Relaxed crystal structures

Al2Te2Se (C2221), relaxed in r2SCAN+rVV10:
{"group": "C222_1", "cell": {"a": 5.999, "b": 16.818, "c": 5.851}, "sites": [["Al", "4b", 0, 0.9339, 0.25], ["Al", "4b", 0, 0.2472, 0.25], ["Te", "8c", 0.2704, 0.8452, 0.9878], ["Se", "4a", 0.7572, 0, 0]]}

Al2Te2S (C2221), relaxed in r2SCAN+rVV10:
{"group": "C222_1", "cell": {"a": 6.008, "b": 16.389, "c": 5.802}, "sites": [["Al", "4b", 0, 0.9374, 0.25], ["Al", "4b", 0, 0.2461, 0.25], ["Te", "8c", 0.2735, 0.8478, 0.9877], ["S", "4a", 0.7812, 0, 0]]}

Al2Te2S (Imm2), relaxed in r2SCAN+rVV10:
{"group": "Imm2", "cell": {"a": 4.13, "b": 12.03, "c": 5.802}, "sites": [["Al", "4d", 0, 0.3512, 0], ["Te", "4d", 0, 0.1567, 0.788], ["S", "2b", 0, 0.5, 0.7807]]}

Al2Te2Se (Cmc21), relaxed in r2SCAN+rVV10:
{"group": "Cmc2_1", "cell": {"a": 4.134, "b": 21.296, "c": 6.731}, "sites": [["Al", "4a", 0, 0.042, 0.0247], ["Al", "4a", 0, 0.7155, 1], ["Te", "4a", 0, 0.6031, 0.8545], ["Te", "4a", 0, 0.7131, 0.3953], ["Se", "4a", 0, 0.0564, 0.3698]]}

Al2Te2Se (Pm), relaxed in r2SCAN+rVV10:
{"group": "Pm", "cell": {"a": 12.325, "b": 4.085, "c": 5.895, "beta": 90.53}, "sites": [["Al", "1a", 0.164, 0, 0.281], ["Al", "1b", 0.34, 0.5, 0.7476], ["Al", "1b", 0.6454, 0.5, 0.7581], ["Al", "1a", 0.8372, 0, 0.2621], ["Te", "1a", 0.0035, 0, 0.0099], ["Te", "1a", 0.342, 0, 0.033], ["Te", "1a", 0.6488, 0, 0.0447], ["Te", "1b", 0.8351, 0.5, 0.5478], ["Se", "1b", 0.1728, 0.5, 0.5236], ["Se", "1b", 0.4936, 0.5, 0.5187]]}

Al2Te2Se (Cc), relaxed in r2SCAN+rVV10:
{"group": "Cc", "cell": {"a": 7.131, "b": 12.358, "c": 6.979, "beta": 107.72}, "sites": [["Al", "4a", 0, 0.4226, 0], ["Al", "4a", 0.0279, 0.7429, -0.0165], ["Te", "4a", 0.1268, 0.0816, 0.3476], ["Te", "4a", 0.1352, 0.7566, 0.3791], ["Se", "4a", 0.1436, 0.4244, 0.3692]]}

Al2Te2Se (Cmc21), relaxed in r2SCAN+rVV10:
{"group": "Cmc2_1", "cell": {"a": 4.136, "b": 21.503, "c": 13.451}, "sites": [["Al", "4a", 0, 0.9325, 0.011], ["Al", "4a", 0, 0.6061, 0.0037], ["Al", "4a", 0, 0.8412, 0.2439], ["Al", "4a", 0, 0.1652, 0.2727], ["Te", "4a", 0, 0.2745, 0.1814], ["Te", "4a", 0, 0.6014, 0.1995], ["Te", "4a", 0, 0.5055, 0.4293], ["Te", "4a", 0, 0.8278, 0.4412], ["Se", "4a", 0, 0.942, 0.1852], ["Se", "4a", 0, 0.169, 0.445]]}

Al2Te2Se (Cmc21), relaxed in r2SCAN+rVV10:
{"group": "Cmc2_1", "cell": {"a": 4.132, "b": 21.538, "c": 20.138}, "sites": [["Al", "4a", 0, 0.8189, 0.0073], ["Al", "4a", 0, 0.4919, 0.0021], ["Al", "4a", 0, 0.729, 0.1647], ["Al", "4a", 0, 0.0535, 0.18], ["Al", "4a", 0, 0.9522, 0.33], ["Al", "4a", 0, 0.2761, 0.3474], ["Te", "4a", 0, 0.163, 0.1208], ["Te", "4a", 0, 0.4884, 0.1333], ["Te", "4a", 0, 0.3859, 0.2871], ["Te", "4a", 0, 0.7154, 0.2954], ["Te", "4a", 0, 0.6193, 0.4523], ["Te", "4a", 0, 0.9409, 0.4619], ["Se", "4a", 0, 0.8291, 0.1234], ["Se", "4a", 0, 0.0553, 0.2956], ["Se", "4a", 0, 0.282, 0.4624]]}

Al2Te2Se (Cmc21), relaxed in optB88-vdW:
{"group": "Cmc2_1", "cell": {"a": 4.167, "b": 21.571, "c": 13.534}, "sites": [["Al", "4a", 0, 0.9329, 0.011], ["Al", "4a", 0, 0.6068, 0.0038], ["Al", "4a", 0, 0.8412, 0.244], ["Al", "4a", 0, 0.1652, 0.2727], ["Te", "4a", 0, 0.2745, 0.1791], ["Te", "4a", 0, 0.6, 0.2003], ["Te", "4a", 0, 0.5051, 0.4274], ["Te", "4a", 0, 0.826, 0.4415], ["Se", "4a", 0, 0.9431, 0.1861], ["Se", "4a", 0, 0.1699, 0.4459]]}

Al2Te2Se (Cc), relaxed in r2SCAN+rVV10:
{"group": "Cc", "cell": {"a": 10.687, "b": 10.462, "c": 7.478, "beta": 131.55}, "sites": [["Al", "4a", 0, 0.0144, 0], ["Al", "4a", 0.2267, 0.2365, 0.0007], ["Te", "4a", 0.2359, 0.3739, 0.7236], ["Te", "4a", 0.4658, 0.2329, 0.4697], ["Se", "4a", 0.1931, 0.0056, 0.9286]]}
